Relaxed structures from a DFT study of an adlayer of CH3C on Si-terminated Mo5Si3(110)

They can include metastable forms and reference structures, such as a clean host or a free molecule. Learned potentials proposed many of the starting structures, and made any amorphous part.

A slab (C24H36Mo30Si24), relaxed in rev-vdW-DF2 with the first 21 atoms held:
114
Lattice="10.0396 0 0 -0.743 10.012 0 0 0 22.5" pbc="T T F"
Si 9.141 0.834 6
Si 7.344 2.503 6
Si 5.547 4.172 6
Si 3.75 5.84 6
Si 1.953 7.509 6
Si 0.156 9.178 6
Mo 6.842 0.161 7.01
Mo 1.4 1.508 7.01
Mo 3.248 3.498 7.01
Mo 7.846 4.845 7.01
Mo -0.346 6.835 7.01
Mo 4.251 8.183 7.01
Si 4.121 0.834 7.129
Si 0.527 4.172 7.129
Si 6.973 7.509 7.129
Mo 8.93 2.409 8.058
Mo 5.758 2.597 8.058
Mo 5.335 5.746 8.058
Mo 2.164 5.935 8.058
Mo 1.741 9.083 8.058
Mo 8.61 9.272 8.058
Mo 4.992 0.02 9.393
Si 7.464 0.809 9.353
Si 0.776 0.855 9.411
Mo 1.418 3.341 9.427
Si 3.85 4.188 9.41
Si 7.264 4.152 9.431
Mo 7.885 6.659 9.414
Si 0.281 7.514 9.447
Si 3.653 7.529 9.353
Mo 6.076 8.35 9.374
Mo 3.225 1.675 9.488
Mo -0.35 5.007 9.494
Mo 2.257 6.074 10.727
Mo 8.645 9.357 10.742
Mo 8.85 2.22 10.818
Mo 5.806 2.605 10.783
Mo 5.348 5.615 10.823
Mo 1.712 9.081 10.816
Si 6.815 7.424 11.568
Si 0.689 4.238 11.679
Mo 6.672 0.216 11.759
Si 4.05 0.884 11.802
Mo 4.229 8.21 11.794
Mo 3.291 3.465 11.94
Mo 1.354 1.568 11.954
Mo 8.054 4.825 12.049
Mo 9.498 7.005 12.065
C 9.726 3.096 12.682
C 2.015 5.056 12.744
Si 7.382 2.401 12.846
C 7.887 8.368 12.759
Si 5.657 4.117 12.886
Si 3.944 5.809 12.902
Si 2.082 7.438 12.857
Si 9.015 0.389 12.967
Si 0.465 9.234 12.961
C 4.409 9.824 13.014
C 2.733 2.139 13.32
C 8.696 5.948 13.559
C 7.511 0.905 13.832
C 3.69 7.384 13.761
C 7.137 3.848 13.881
C 0.469 0.509 13.952
C 4.344 4.464 14.037
C 0.719 7.765 13.969
H 6.766 7.122 14.12
C 7.118 8.161 14.071
H 6.223 8.775 14.096
C 9.73 3.075 14.185
C 1.633 5.109 14.206
H 0.598 5.418 14.301
C 4.856 0.081 14.42
H 0.663 2.783 14.546
H 4.978 1.144 14.625
H 9.025 2.374 14.616
H 9.497 4.046 14.592
H 1.756 4.135 14.661
H 3.098 9.768 14.672
C 2.846 1.945 14.78
H 2.23 5.803 14.792
C 8.587 6.105 15.039
H 7.71 8.374 14.969
H 2.639 0.925 15.081
H 4.793 9.561 15.083
H 3.808 2.225 15.186
C 4 7.416 15.247
H 2.11 2.561 15.314
C 7.386 0.823 15.351
C 7.084 3.817 15.391
H 7.568 5.977 15.395
H 8.899 7.087 15.357
H 5.08 7.29 15.438
C 0.46 0.523 15.479
C 4.23 4.343 15.539
C 0.846 7.746 15.483
H 9.2 5.391 15.608
H 6.491 2.962 15.713
H 6.743 9.816 15.748
H 6.45 1.207 15.761
H 8.176 1.411 15.836
H 6.593 4.686 15.832
H 3.496 6.592 15.764
H 1.728 8.331 15.779
H 3.686 8.307 15.794
H 8.939 9.9 15.847
H 1.368 0.133 15.946
H 0.297 1.515 15.925
H 8.058 3.716 15.885
H 3.202 4.367 15.923
H 0.98 6.743 15.91
H 4.695 3.449 15.964
H 4.753 5.185 16.009
H 0.002 8.196 16.013

A slab (C24H36Mo30Si24), relaxed in rev-vdW-DF2 with the first 21 atoms held:
114
Lattice="10.0396 0 0 -0.743 10.012 0 0 0 22.5" pbc="T T F"
Si 9.141 0.834 6
Si 7.344 2.503 6
Si 5.547 4.172 6
Si 3.75 5.84 6
Si 1.953 7.509 6
Si 0.156 9.178 6
Mo 6.842 0.161 7.01
Mo 1.4 1.508 7.01
Mo 3.248 3.498 7.01
Mo 7.846 4.845 7.01
Mo -0.346 6.835 7.01
Mo 4.251 8.183 7.01
Si 4.121 0.834 7.129
Si 0.527 4.172 7.129
Si 6.973 7.509 7.129
Mo 8.93 2.409 8.058
Mo 5.758 2.597 8.058
Mo 5.335 5.746 8.058
Mo 2.164 5.935 8.058
Mo 1.741 9.083 8.058
Mo 8.61 9.272 8.058
Si 3.843 4.145 9.296
Mo 5.04 0.023 9.438
Si 0.723 0.844 9.448
Si 7.514 0.802 9.429
Mo 3.224 1.627 9.445
Mo 1.403 3.317 9.409
Si 7.245 4.161 9.407
Mo 7.875 6.669 9.449
Si 0.253 7.522 9.422
Si 3.629 7.527 9.366
Mo 6.087 8.347 9.436
Mo 9.664 4.98 9.523
Mo 5.175 5.712 10.619
Mo 2.148 6.054 10.748
Mo 5.796 2.622 10.773
Mo 1.769 9.069 10.789
Mo 8.79 2.371 10.854
Mo 8.712 9.297 10.932
Mo 3.3 3.478 11.653
Si 0.666 4.087 11.727
Si 6.878 7.422 11.652
Mo 4.135 8.302 11.838
Mo 6.805 0.115 11.943
Si 4.161 0.879 11.887
Mo 1.573 1.471 11.931
Mo 7.812 4.891 11.96
Mo -0.353 6.748 11.993
C -0.046 2.688 12.711
Si 3.701 5.801 12.669
C 6.157 6.023 12.703
C 7.474 8.762 12.741
Si 5.409 4.155 12.777
C 2.039 4.755 12.822
Si 1.964 7.515 12.842
Si 0.272 9.155 12.877
Si 9.269 0.884 13
Si 7.089 2.443 13.032
C 3.05 2.066 13.168
C 4.524 9.739 13.193
C 8.825 5.659 13.485
C 3.506 7.226 13.781
C 7.734 1.044 13.938
C 0.508 7.644 13.891
C 0.766 0.528 13.963
C 9.786 3.132 14.129
H -0.077 4.19 14.14
C 6.286 3.551 14.21
C 5.952 6.371 14.163
C 7.739 8.495 14.184
C 2.015 4.918 14.334
H 5.683 7.413 14.264
H 8.126 7.492 14.275
H 8.778 2.994 14.526
C 3.285 2.255 14.623
H 1.551 5.85 14.639
H 8.472 9.154 14.647
C 4.32 10 14.628
H 5.164 5.79 14.653
H 6.843 6.165 14.736
H 0.438 2.67 14.825
H 4.178 2.859 14.808
H 1.491 4.116 14.836
H 3.031 4.891 14.757
H 6.829 8.578 14.779
H 5.264 1.035 14.861
C 8.784 5.529 14.999
H 3.308 9.743 14.956
H 2.44 2.788 15.054
H 3.359 1.344 15.206
H 5.022 9.407 15.224
H 8.173 4.678 15.281
C 3.576 7.349 15.297
C 1.017 0.609 15.45
H -0.271 5.365 15.445
C 0.469 7.675 15.407
C 7.685 0.969 15.461
H 8.392 6.4 15.534
H 1.995 0.21 15.748
C 6.257 3.701 15.708
H 4.557 7.635 15.693
H 2.869 8.075 15.701
H 3.331 6.394 15.786
H -0.521 7.906 15.817
H 1.132 8.456 15.776
H 6.773 1.383 15.893
H 0.971 1.612 15.898
H 8.52 1.556 15.88
H 0.809 6.761 15.907
H 7.05 9.98 15.895
H 0.26 0.027 15.999
H 6.021 4.721 16.048
H 5.481 3.047 16.148
H 7.192 3.405 16.202
